Relaxed structures: P-3m1 HfS2(0001) on P63/m Si3N4(0001)

4 cells of HfS2(0001) on 1 of Si3N4(0001), with [1-210] along [11-20]; the film is strained by +4.7% and +4.7% in the plane and −3.0% along its normal. The learned potential PET-MAD placed the film on the substrate, for up to three pairs of terminations. DFT then relaxed up to 6 Å on each side of the interface, with the rest of the substrate held and the rest of the film rigid, and the same atoms of each slab alone.

The strained slab of P-3m1 HfS2(0001) alone (16 Hf and 32 S atoms), relaxed in r2SCAN+rVV10:
48
Lattice="7.5971 0 0 -3.7985 6.5793 0 0 0 33.6" pbc="T T F"
S 0.708 1.683 6.879
S 4.506 1.683 6.879
S -1.192 4.973 6.879
S 2.607 4.973 6.879
Hf 2.606 0.587 8.233
Hf 6.404 0.587 8.233
Hf 0.706 3.877 8.233
Hf 4.505 3.877 8.233
S -1.191 2.783 9.586
S 2.607 2.783 9.586
S -3.091 6.072 9.586
S 0.708 6.072 9.586
S 0.709 1.691 12.587
S 4.508 1.691 12.587
S -1.19 4.981 12.587
S 2.608 4.981 12.587
Hf 2.608 0.595 13.944
Hf 6.406 0.595 13.944
Hf 0.708 3.884 13.944
Hf 4.507 3.884 13.944
S -1.19 2.788 15.3
S 2.608 2.788 15.3
S -3.089 6.078 15.3
S 0.709 6.078 15.3
S 0.709 1.691 18.295
S 4.508 1.691 18.295
S -1.19 4.981 18.295
S 2.608 4.981 18.295
Hf 2.608 0.595 19.651
Hf 6.406 0.595 19.651
Hf 0.708 3.884 19.651
Hf 4.507 3.884 19.651
S -1.19 2.788 21.007
S 2.608 2.788 21.007
S -3.089 6.078 21.007
S 0.709 6.078 21.007
S 0.714 1.686 24.015
S 4.513 1.686 24.015
S -1.185 4.975 24.015
S 2.614 4.975 24.015
Hf 2.617 0.583 25.368
Hf 6.416 0.583 25.368
Hf 0.718 3.873 25.368
Hf 4.516 3.873 25.368
S -1.183 2.783 26.721
S 2.616 2.783 26.721
S -3.082 6.073 26.721
S 0.716 6.073 26.721
